Relaxed structures from a DFT study of these cases:
- N on O's site with added F near the interface of amorphous Al2O3 on amorphous InGaZnO4
- N on O's site near the interface of amorphous Al2O3 on amorphous InGaZnO4

They can include metastable forms and reference structures, such as a clean host or a free molecule. Learned potentials proposed many of the starting structures, and made any amorphous part.

A periodic cell (Al52Ga20In20NO157Zn20, charge +1), relaxed in HSE06:
270
Lattice="11 0 0 0 11 0 0 0 25.6374" pbc="T T T"
O 7.573 9.453 0.22
O 0.25 9.895 0.242
Ga 8.285 3.741 0.315
In 2.579 3.934 0.491
Zn 6.894 0.214 0.623
O 5.683 7.186 0.63
Zn 3.538 0.515 0.652
Ga 5.681 5.305 1.075
O 8.977 5.307 1.094
In 10.948 6.115 1.143
In 3.567 7.501 1.052
O 1.38 7.691 1.108
In 9.396 9.048 1.056
O 5.852 3.204 1.178
O 3.829 5.385 1.283
O 3.068 2.181 1.62
O 9.066 2.661 1.618
Zn 10.973 2.87 1.617
O 3.337 9.775 1.567
O 0.39 0.944 1.735
Zn 1.459 9.615 1.822
O 0.922 4.448 2.176
O 5.801 0.238 2.302
O 9.661 7.507 2.527
O 8.822 10.518 2.513
Ga 5.815 2.059 2.553
O 6.381 5.55 2.865
Zn 8.449 5.77 2.951
Ga 10.386 0.261 3.092
O 4.308 7.678 3.073
Ga 2.861 1.973 3.415
In 4.301 9.849 3.433
Zn 8.826 2.826 3.522
O 0.425 9.693 3.502
O 1.071 6.683 3.704
O 7.164 1.968 3.81
O 4.614 2.613 3.874
Ga 1.382 4.84 3.949
Zn 5.03 4.616 3.991
Ga 10.753 7.946 3.955
O 2.923 0.299 4.111
In 7.401 10.842 4.143
Zn 2.881 7.092 4.237
O 9.29 4.499 4.289
In 6.007 7.282 4.319
O 1.679 2.975 4.354
O 6.027 9.343 4.431
O 10.126 1.414 4.504
O 3.244 5.161 4.555
O 7.9 6.872 5.012
Zn 1.638 10.137 5.03
O 2.993 8.781 5.143
Ga 5.725 2.325 5.49
O 6.213 4.113 5.511
O 8.753 10.014 5.543
Zn 0.111 2.936 5.628
O 10.646 8.074 5.755
O 0.873 4.857 5.864
O 6.605 0.812 5.957
In 8.187 4.972 5.958
O 5.15 6.787 6.233
In 2.811 3.962 6.321
In 9.796 0.489 6.49
O 4.153 2.238 6.571
In 8.666 8.172 6.588
Zn 0.289 6.482 6.686
O 0.864 10.682 6.745
In 3.902 8.249 6.922
O 9.73 2.558 7.047
Zn 2.745 0.885 7.111
O 1.491 2.473 7.139
O 4.197 10.332 7.325
O 9.405 6.252 7.358
Zn 5.619 5.39 7.601
O 1.771 7.615 7.618
In 6.396 10.746 7.682
O 7.401 4.448 7.838
O 7.087 8.742 7.886
Ga 0.881 9.238 7.924
O 3.979 4.428 7.959
O 8.451 0.384 8.153
In 8.071 2.534 8.495
Ga 4.432 2.674 8.52
O 6.091 1.819 8.652
In 0.244 2.978 8.736
O 10.198 9.037 8.668
Zn 8.61 5.494 9.022
O 4.211 8.243 9.038
O 3.326 1.136 9.119
Ga 3.905 10.173 9.2
O 2.023 9.717 9.367
Zn 2.379 7.409 9.528
O 10.955 1.119 9.633
O 9.457 3.76 9.614
O 5.954 5.963 9.634
In 6.275 8.036 9.69
O 5.693 10.305 9.855
O 1.632 3.885 9.963
In 9.367 10.897 9.965
Zn 1.648 0.442 10.129
O 8.452 7.046 10.23
Ga 10.094 7.917 10.174
O 4.499 3.328 10.356
O 0.606 6.929 10.423
Zn 6.145 1.168 10.557
O 8.095 1.483 10.605
Ga 4.794 5.1 10.786
O 3.381 6.389 10.904
Ga 2.813 2.927 11.062
O 9.828 9.401 11.323
In 9.277 2.853 11.643
In 1.19 5.294 11.594
O 2.156 1.358 11.722
Zn 7.759 6.336 11.981
O 5.89 7.985 11.964
O 3.4 9.456 11.982
Ga 4.075 7.654 12.052
O 5.251 1.365 12.239
O 0.017 3.671 12.276
O 2.861 4.22 12.36
O 8.357 4.591 12.383
O 5.709 5.233 12.479
Zn 4.745 10.611 12.666
O 10.097 1.169 12.857
Ga 0.93 1.302 13.086
Ga 9.779 9.034 13.138
O 8.301 7.866 13.192
Ga 2.202 9.143 13.43
O 0.49 8.305 13.477
Ga 5.898 2.379 13.587
O 3.151 7.391 13.571
N 5.705 4.35 13.67
O 0.677 5.622 13.685
Ga 6.63 8.409 13.71
O 7.713 2.379 13.845
Al 7.986 4.174 14.031
Zn 3.691 4.357 13.989
O 6.146 10.165 13.994
O 1.516 10.801 13.98
Al 0.124 4.009 14.052
O 1.121 2.59 14.345
O 9.479 10.027 14.629
Al 0.59 7.001 14.703
In 9.25 1.157 14.813
O 9.547 3.803 14.859
O 7.595 5.639 14.979
O 5.721 7.545 15.141
O 3.109 9.282 15.145
O 5.28 1.571 15.228
Al 5.805 5.594 15.379
O 4.01 5.761 15.447
Al 3.577 7.539 15.385
Al 6.131 -0.001 15.576
O 10.147 7.287 15.652
Al 1.959 10.49 15.733
O 3.108 3.496 15.776
O 1.893 6.858 15.843
Al 1.379 2.55 16.122
Al 9.81 9.033 16.079
O 7.74 0.428 16.163
O 0.706 4.3 16.157
Al 2.38 5.144 16.213
Al 8.567 6.578 16.172
O 2.306 1.077 16.323
Al 4.606 2.773 16.411
O 8.139 8.357 16.353
O 0.459 9.716 16.398
O 10.554 1.912 16.458
O 5.812 4.101 16.497
Al 9.834 3.608 16.703
O 5.503 9.786 16.705
Al 6.449 8.204 16.88
O 8.073 2.869 17.239
O 8.974 5.165 17.191
O 6.78 6.387 17.285
O 3.966 7.712 17.311
Al 7.261 4.432 17.515
O 2.721 10.205 17.679
Al 7.862 1.207 17.758
Al 4.204 9.368 17.837
O 4.319 2.007 17.932
O 2.522 5.248 17.949
O 1.549 2.618 18.074
Al 0.972 9.607 18.107
Al 2.638 1.099 18.17
Al 2.743 6.931 18.38
O 10.323 3.529 18.519
O 6.463 0.55 18.624
O 1.373 7.983 18.601
O 10.18 9.118 18.558
O 9.306 0.831 18.712
Al 10.877 1.811 18.662
Al 1.127 4.334 18.691
O 6.643 8.494 18.667
O 0.866 0.238 18.835
O 0.094 5.775 18.904
Al 7.179 6.799 19.113
Al 9.422 5.074 19.2
O 7.421 4.771 19.268
O 8.917 6.868 19.303
Al 10.675 7.462 19.286
Al 5.132 1.537 19.48
O 4.522 9.386 19.625
Al 9.462 10.33 19.638
Al 6.354 9.975 19.779
O 3.359 0.919 19.868
O 3.46 6.764 19.978
O 5.942 6.406 20.338
O 0.44 1.938 20.449
O 1.851 4.266 20.379
O 5.997 2.822 20.455
O 7.974 10.162 20.469
Al 0.942 0.221 20.732
Al 4.838 7.782 20.746
Al 6.152 4.644 20.776
O 2.045 9.795 20.848
O 5.572 0.375 20.872
O 9.736 4.737 20.928
Al 3.74 10.496 20.939
O 0.085 7.502 21.009
Al 2.94 5.492 21.081
O 10.408 10.406 21.08
O 6.184 8.805 21.433
Al 1.277 3.013 21.499
O 4.364 4.576 21.635
Al 6.601 1.68 21.819
Al 0.034 5.801 21.801
Al 1.646 8.196 21.775
O 3.598 8.28 22.002
Al 7.581 9.629 22.111
O 1.802 6.303 22.157
O 8.264 2.356 22.251
O 7.176 4.863 22.297
Al 8.87 4.218 22.395
O 0.972 0.494 22.533
O 2.669 2.471 22.514
O 0.386 3.982 22.635
O 3.85 10.959 22.74
Al 4.137 3.369 22.914
Al 10.581 10.252 22.871
O 6.984 0.111 22.986
O 9.04 9.08 22.971
O 5.601 2.398 23.122
O 9.763 5.947 23.076
Al 2.446 0.86 23.306
O 0.748 8.879 23.271
O 5.024 6.467 23.575
Al 4.134 7.929 23.625
Al 6.563 5.76 23.707
Al 5.34 10.847 23.705
Al 9.262 7.468 23.751
Al 8.697 1.734 23.869
O 9.976 0.525 24.182
O 9.296 3.548 24.215
O 7.568 7.163 24.183
O 5.356 9.142 24.23
Al 0.084 3.913 24.334
O 4.056 3.474 24.68
O 2.815 8.049 24.753
O 2.123 0.51 24.957
Al 5.707 2.646 25.019
Al 1.028 8.392 25.003
O 6.675 4.612 25.104
O 5.183 0.809 25.202
O 7.491 1.95 25.171
O 0.994 5.108 25.219
O 10.256 7.654 25.214
Al 6.542 8.219 25.179
O 0.557 2.547 25.332
Al 0.42 0.723 25.499

A periodic cell (Al52Ga20In20NO157Zn20, net moment 1 μB), relaxed in HSE06:
270
Lattice="11 0 0 0 11 0 0 0 25.6374" pbc="T T T"
O 7.575 9.461 0.215
O 0.259 9.902 0.228
Ga 8.301 3.752 0.303
In 2.582 3.948 0.485
O 5.696 7.193 0.637
Zn 6.909 0.223 0.652
Zn 3.541 0.542 0.665
In 9.403 9.068 1.045
Ga 5.684 5.308 1.065
O 8.979 5.324 1.079
In 10.952 6.128 1.146
In 3.574 7.516 1.058
O 1.387 7.705 1.108
O 5.836 3.219 1.169
O 3.832 5.396 1.277
O 3.054 2.206 1.632
O 9.079 2.681 1.61
Zn 10.989 2.879 1.614
O 3.335 9.805 1.578
O 0.385 0.949 1.722
Zn 1.457 9.637 1.819
O 0.917 4.467 2.179
O 5.806 0.281 2.318
O 9.654 7.528 2.515
O 8.802 10.556 2.48
Ga 5.811 2.102 2.564
O 6.375 5.563 2.853
Zn 8.438 5.795 2.933
Ga 10.367 0.282 3.083
O 4.289 7.697 3.066
Ga 2.845 2.015 3.431
Zn 8.851 2.852 3.518
O 0.407 9.715 3.486
In 4.267 9.873 3.46
O 1.065 6.707 3.699
O 7.164 2.042 3.812
O 4.601 2.657 3.877
Ga 10.746 7.965 3.945
Zn 4.996 4.667 3.977
Ga 1.351 4.864 3.963
O 2.9 0.34 4.123
In 7.378 10.901 4.128
O 9.298 4.543 4.262
Zn 2.882 7.106 4.26
In 6.009 7.324 4.282
O 1.639 2.998 4.36
O 6.023 9.381 4.402
O 10.113 1.447 4.483
O 3.21 5.171 4.56
O 7.887 6.897 5.002
Zn 1.606 10.171 5.032
O 2.964 8.82 5.122
Ga 5.695 2.399 5.507
O 6.167 4.199 5.524
O 8.741 10.069 5.503
Zn 0.126 2.954 5.671
O 10.617 8.105 5.737
O 6.564 0.87 5.936
O 0.854 4.908 5.882
In 8.237 5.003 5.953
O 5.048 6.834 6.116
In 2.783 4.033 6.373
In 9.765 0.536 6.488
O 4.132 2.322 6.585
In 8.645 8.225 6.563
Zn 0.273 6.54 6.719
O 0.815 10.732 6.724
In 3.861 8.293 6.927
O 9.727 2.599 7.037
Zn 2.737 0.94 7.109
O 1.487 2.533 7.185
O 4.145 10.391 7.285
Zn 5.625 5.395 7.383
O 9.384 6.305 7.366
O 1.72 7.698 7.615
In 6.369 10.813 7.664
O 7.426 4.432 7.783
O 7.055 8.809 7.803
Ga 0.815 9.313 7.929
O 3.981 4.494 8.002
O 8.433 0.423 8.148
In 8.081 2.558 8.514
Ga 4.407 2.72 8.565
O 6.076 1.894 8.66
O 10.128 9.066 8.66
In 0.228 3.018 8.805
Zn 8.55 5.511 9.012
O 4.194 8.327 9.017
O 3.332 1.165 9.107
Ga 3.884 10.222 9.177
O 5.91 6.109 9.274
O 1.976 9.772 9.356
O 10.969 1.093 9.547
O 9.427 3.79 9.642
Zn 2.252 7.595 9.579
In 6.289 8.135 9.64
O 5.699 10.375 9.768
O 1.628 3.918 10.013
In 9.372 10.921 9.98
Zn 1.673 0.52 10.144
O 8.319 7.054 10.228
Ga 9.971 7.914 10.16
O 4.483 3.447 10.379
Ga 4.691 5.302 10.373
O 0.473 6.936 10.399
Zn 6.142 1.216 10.548
O 8.093 1.489 10.591
O 3.218 6.441 10.768
Ga 2.83 3.054 11.186
O 9.747 9.381 11.321
In 1.133 5.34 11.609
O 2.175 1.436 11.717
In 9.18 2.824 11.754
O 5.895 8.481 11.949
O 3.384 9.354 11.881
O 5.434 5.927 12.032
Zn 7.531 6.266 11.977
Ga 4.224 7.518 11.995
O 5.277 1.199 12.234
O 10.918 3.7 12.279
O 8.087 4.503 12.409
Zn 4.994 10.325 12.434
O 2.77 4.292 12.512
O 10.142 1.083 12.808
Ga 0.962 1.268 13.078
Ga 9.796 8.948 13.124
O 8.308 7.76 13.202
O 0.544 8.282 13.45
Ga 2.286 9.104 13.359
Zn 4.243 4.934 13.476
O 3.278 7.331 13.538
Ga 5.937 2.078 13.669
O 0.559 5.628 13.667
O 7.802 2.188 13.785
Ga 6.699 8.431 13.757
O 1.557 10.755 13.935
N 5.841 3.942 14.015
Al 0.08 3.996 14.062
Al 7.829 4.068 14.098
O 6.255 10.174 14.076
O 1.035 2.542 14.351
O 9.492 9.94 14.619
Al 0.638 6.988 14.684
In 9.316 1.07 14.802
O 9.479 3.784 14.866
O 7.563 5.606 15.046
O 3.116 9.225 15.125
O 5.765 7.581 15.202
O 5.328 1.456 15.358
O 4.115 5.721 15.421
Al 3.64 7.504 15.358
Al 5.865 5.657 15.718
O 10.213 7.26 15.661
Al 1.966 10.446 15.676
Al 6.197 10.934 15.665
O 1.967 6.78 15.775
O 3.085 3.416 15.861
Al 1.425 2.532 16.104
O 0.686 4.27 16.137
Al 2.463 5.061 16.13
Al 8.656 6.518 16.119
Al 9.836 8.993 16.093
O 7.828 0.332 16.225
O 2.273 1.011 16.325
Al 4.597 2.741 16.416
O 8.19 8.268 16.395
O 0.479 9.684 16.389
O 10.555 1.871 16.481
Al 9.853 3.574 16.686
O 5.794 4.065 16.68
O 5.54 9.746 16.783
Al 6.499 8.194 16.92
O 8.961 5.14 17.219
O 8.098 2.818 17.258
O 6.679 6.356 17.336
O 3.97 7.677 17.309
Al 7.292 4.341 17.595
O 2.74 10.169 17.704
Al 7.904 1.161 17.782
O 4.314 1.939 17.941
O 2.53 5.221 17.895
Al 4.207 9.322 17.852
O 1.554 2.58 18.081
Al 0.996 9.586 18.095
Al 2.647 1.06 18.16
Al 2.742 6.889 18.349
O 10.338 3.512 18.516
Al 10.898 1.788 18.644
Al 1.151 4.309 18.645
O 1.379 7.954 18.581
O 10.192 9.096 18.556
O 6.493 0.529 18.65
O 6.7 8.468 18.708
O 0.876 0.206 18.843
O 9.331 0.813 18.756
O 0.119 5.752 18.907
Al 7.195 6.765 19.138
Al 9.458 5.05 19.206
O 7.449 4.744 19.317
O 8.935 6.835 19.317
Al 10.692 7.441 19.278
Al 5.13 1.505 19.48
O 4.549 9.355 19.638
Al 9.485 10.303 19.651
Al 6.38 9.956 19.788
O 3.353 0.888 19.891
O 3.468 6.746 19.957
O 1.873 4.249 20.354
O 5.951 6.384 20.357
O 0.452 1.915 20.454
O 5.991 2.802 20.46
O 7.996 10.149 20.492
Al 0.966 0.201 20.727
Al 4.85 7.765 20.741
Al 6.154 4.622 20.788
O 5.581 0.352 20.884
O 9.758 4.714 20.939
O 2.061 9.764 20.855
Al 3.753 10.468 20.947
O 0.097 7.483 21.006
Al 2.95 5.478 21.06
O 10.436 10.375 21.087
Al 1.297 3.003 21.477
O 6.2 8.783 21.454
O 4.373 4.569 21.64
Al 6.601 1.663 21.817
Al 0.051 5.783 21.799
Al 1.657 8.174 21.769
O 3.614 8.254 22.002
O 1.82 6.287 22.147
Al 7.592 9.617 22.126
O 8.262 2.345 22.249
O 7.184 4.851 22.305
Al 8.872 4.201 22.391
O 0.99 0.467 22.539
O 2.683 2.455 22.506
O 0.427 3.978 22.631
O 3.862 10.939 22.752
Al 4.142 3.359 22.912
Al 10.6 10.238 22.872
O 6.997 0.104 23.001
O 9.054 9.074 22.985
O 5.605 2.386 23.126
O 9.784 5.938 23.082
Al 2.46 0.85 23.305
O 0.759 8.855 23.271
O 5.035 6.459 23.598
Al 4.147 7.922 23.627
Al 6.577 5.758 23.708
Al 5.351 10.842 23.718
Al 9.28 7.46 23.753
Al 8.696 1.722 23.866
O 9.984 0.526 24.178
O 9.308 3.542 24.201
O 7.583 7.16 24.184
O 5.365 9.136 24.235
Al 0.096 3.921 24.323
O 4.061 3.473 24.677
O 2.83 8.053 24.757
O 2.135 0.525 24.961
Al 5.712 2.643 25.019
Al 1.039 8.391 25.004
O 6.69 4.613 25.102
O 5.191 0.809 25.213
O 7.499 1.956 25.175
O 0.998 5.118 25.216
O 10.265 7.657 25.219
Al 6.554 8.217 25.179
O 0.566 2.558 25.327
Al 0.427 0.733 25.49

A periodic cell (Al52Ga20In20NO157Zn20, charge -1), relaxed in HSE06:
270
Lattice="11 0 0 0 11 0 0 0 25.6374" pbc="T T T"
O 7.59 9.469 0.245
O 0.268 9.908 0.246
Ga 8.301 3.742 0.288
In 2.599 3.953 0.488
Zn 6.851 0.218 0.597
O 5.718 7.194 0.641
Zn 3.604 0.527 0.681
O 8.998 5.321 1.036
Ga 5.701 5.31 1.074
In 10.968 6.126 1.127
In 3.597 7.528 1.069
O 1.401 7.697 1.104
In 9.416 9.075 1.096
O 5.873 3.229 1.172
O 3.848 5.405 1.292
O 3.074 2.214 1.615
O 9.064 2.682 1.605
Zn 10.975 2.875 1.62
O 3.352 9.759 1.559
O 0.401 0.952 1.73
Zn 1.483 9.629 1.822
O 5.62 0.319 2.14
O 0.909 4.462 2.183
O 9.698 7.495 2.53
Ga 5.821 2.077 2.55
O 8.865 10.489 2.62
O 6.411 5.579 2.861
Zn 8.461 5.754 2.886
Ga 10.434 0.286 3.128
O 4.375 7.723 3.081
Ga 2.895 2.003 3.411
In 4.381 9.902 3.404
Zn 8.838 2.809 3.523
O 0.466 9.698 3.502
O 1.156 6.707 3.703
O 7.159 1.93 3.81
O 4.64 2.659 3.877
Ga 10.812 7.934 3.949
Zn 5.038 4.681 3.997
Ga 1.379 4.852 3.954
O 2.968 0.319 4.082
O 9.244 4.531 4.234
Zn 2.975 7.106 4.294
In 6.103 7.382 4.291
O 6.172 9.454 4.33
O 1.696 2.972 4.353
In 7.614 10.919 4.391
O 10.099 1.482 4.457
O 3.237 5.156 4.559
Zn 1.698 10.137 5.003
O 7.939 6.954 5.091
O 3.075 8.819 5.156
Ga 5.724 2.362 5.512
O 6.196 4.166 5.527
Zn 0.107 2.803 5.62
O 10.699 8.059 5.738
O 0.821 4.826 5.835
O 8.911 10.146 5.819
In 8.257 5.025 5.951
O 6.661 0.911 6.074
O 5.096 6.816 6.078
In 2.765 3.956 6.313
O 4.131 2.264 6.554
Zn 0.322 6.466 6.693
In 8.758 8.222 6.699
O 0.98 10.668 6.743
In 3.965 8.27 6.964
In 9.939 0.428 7.056
Zn 2.763 0.861 7.094
O 9.726 2.531 7.109
O 1.473 2.477 7.153
Zn 5.628 5.352 7.337
O 9.448 6.239 7.375
O 4.223 10.356 7.352
O 1.831 7.572 7.588
O 7.443 4.428 7.779
O 7.042 8.793 7.831
Ga 0.908 9.167 7.845
In 6.407 10.819 7.798
O 3.958 4.463 7.946
O 8.393 0.388 8.493
Ga 4.36 2.697 8.526
O 10.187 8.905 8.456
In 8.034 2.564 8.552
O 6.027 1.909 8.684
In 0.214 3.044 8.751
Zn 8.553 5.52 9.008
O 3.296 1.147 9.081
O 4.219 8.296 9.073
O 5.888 6.094 9.208
Ga 3.885 10.183 9.242
O 10.902 0.988 9.261
O 1.974 9.704 9.333
O 9.445 3.823 9.645
Zn 2.236 7.551 9.581
In 6.306 8.118 9.667
O 5.657 10.415 9.883
Zn 1.603 0.498 9.995
O 1.575 3.938 9.99
Ga 9.967 7.959 10.069
O 8.309 7.087 10.189
O 4.426 3.44 10.347
Ga 4.655 5.301 10.287
O 0.444 6.95 10.404
In 9.363 0.235 10.472
Zn 6.01 1.344 10.609
O 7.933 1.759 10.676
O 3.17 6.392 10.771
Ga 2.764 3.042 11.138
O 9.744 9.374 11.275
O 2.079 1.412 11.587
In 1.122 5.363 11.64
In 9.144 3.052 11.731
O 3.396 9.355 11.848
O 5.417 5.931 11.93
Zn 7.489 6.372 11.973
Ga 4.218 7.504 11.975
O 5.902 8.457 11.967
O 5.204 1.249 12.32
O 10.957 3.674 12.314
O 10.111 1.019 12.386
Zn 5.011 10.341 12.421
O 2.729 4.221 12.521
O 8.169 4.689 12.465
Ga 0.883 1.223 12.951
Ga 9.786 8.943 13.088
O 8.286 7.812 13.21
Zn 4.349 4.756 13.282
Ga 2.276 9.074 13.322
O 3.24 7.345 13.496
O 0.507 8.272 13.46
Ga 5.911 2.14 13.747
O 7.821 2.202 13.701
O 0.497 5.633 13.672
Ga 6.67 8.44 13.813
O 1.505 10.735 13.846
N 5.848 3.947 14.147
Al 0.051 3.989 14.118
Al 7.77 4.11 14.082
O 6.259 10.196 14.079
O 0.782 2.36 14.351
O 9.504 10.049 14.532
Al 0.572 6.986 14.715
In 9.276 1.164 14.818
O 9.418 3.743 14.879
O 7.526 5.597 15.113
O 3.054 9.212 15.109
O 5.69 7.586 15.184
Al 3.645 7.479 15.319
O 5.327 1.433 15.414
O 4.049 5.687 15.363
Al 5.763 5.293 15.485
Al 1.884 10.433 15.601
O 10.124 7.29 15.667
Al 6.195 10.924 15.686
O 3.038 3.359 15.82
O 1.936 6.779 15.764
O 0.672 4.243 15.998
Al 9.758 9.042 16.004
Al 1.375 2.497 16.081
Al 2.451 5.037 16.066
O 7.83 0.367 16.232
Al 8.54 6.562 16.214
O 2.195 0.969 16.304
O 8.103 8.365 16.323
Al 4.583 2.75 16.415
O 0.408 9.697 16.368
O 10.494 1.882 16.54
Al 9.781 3.585 16.709
O 5.506 9.745 16.786
O 5.686 4.111 16.885
Al 6.415 8.149 16.904
O 8.046 2.881 17.27
O 8.999 5.167 17.252
O 3.977 7.669 17.298
O 6.843 6.396 17.401
Al 7.258 4.443 17.631
O 2.703 10.164 17.724
Al 7.88 1.213 17.788
O 2.484 5.204 17.844
Al 4.17 9.323 17.842
O 4.258 1.914 17.926
Al 2.609 1.043 18.14
O 1.53 2.581 18.052
Al 0.957 9.59 18.074
Al 2.721 6.873 18.303
O 10.343 3.534 18.521
O 1.366 7.953 18.547
O 6.47 0.56 18.64
Al 10.876 1.8 18.632
O 10.197 9.115 18.609
Al 1.157 4.3 18.676
O 6.683 8.503 18.706
O 0.842 0.214 18.837
O 9.296 0.853 18.779
O 0.144 5.755 18.976
Al 9.462 5.067 19.224
Al 7.229 6.832 19.169
Al 10.708 7.459 19.3
O 7.487 4.76 19.368
O 8.963 6.864 19.36
Al 5.095 1.529 19.464
O 4.53 9.371 19.633
Al 9.48 10.337 19.661
Al 6.365 9.987 19.767
O 3.31 0.903 19.897
O 3.462 6.744 19.918
O 0.458 1.933 20.448
O 5.974 2.823 20.441
O 1.919 4.226 20.35
O 5.959 6.411 20.356
O 7.981 10.165 20.482
Al 0.967 0.217 20.722
Al 4.841 7.782 20.714
Al 6.172 4.645 20.777
O 5.56 0.377 20.871
O 2.048 9.766 20.859
Al 3.734 10.483 20.93
O 9.771 4.718 20.957
Al 2.961 5.489 21.043
O 0.102 7.509 21.03
O 10.421 10.422 21.105
Al 1.321 2.998 21.483
O 6.184 8.804 21.456
O 4.386 4.599 21.639
Al 6.594 1.686 21.793
Al 0.056 5.794 21.802
Al 1.662 8.181 21.777
O 3.611 8.233 21.997
O 1.825 6.285 22.133
Al 7.593 9.623 22.111
O 8.263 2.351 22.233
O 7.195 4.867 22.305
Al 8.872 4.199 22.389
O 1.006 0.485 22.541
O 2.707 2.46 22.518
O 0.455 3.981 22.632
O 3.856 10.925 22.735
Al 4.154 3.389 22.908
Al 10.607 10.255 22.876
O 7 0.116 22.98
O 9.053 9.082 22.98
O 5.623 2.429 23.105
O 9.805 5.95 23.098
Al 2.477 0.855 23.316
O 0.764 8.871 23.283
O 5.046 6.462 23.617
Al 4.157 7.923 23.623
Al 6.59 5.769 23.709
Al 5.354 10.833 23.676
Al 8.699 1.718 23.847
Al 9.294 7.475 23.759
O 9.992 0.528 24.177
O 9.318 3.537 24.184
O 7.596 7.17 24.188
O 5.38 9.14 24.236
Al 0.107 3.916 24.318
O 4.079 3.502 24.675
O 2.84 8.054 24.754
O 2.16 0.526 24.976
Al 5.724 2.662 24.999
Al 1.05 8.402 25.011
O 5.184 0.832 25.136
O 6.701 4.615 25.094
O 7.502 1.956 25.155
O 1.017 5.11 25.213
O 10.268 7.675 25.232
Al 6.572 8.225 25.186
O 0.564 2.556 25.331
Al 0.451 0.734 25.502
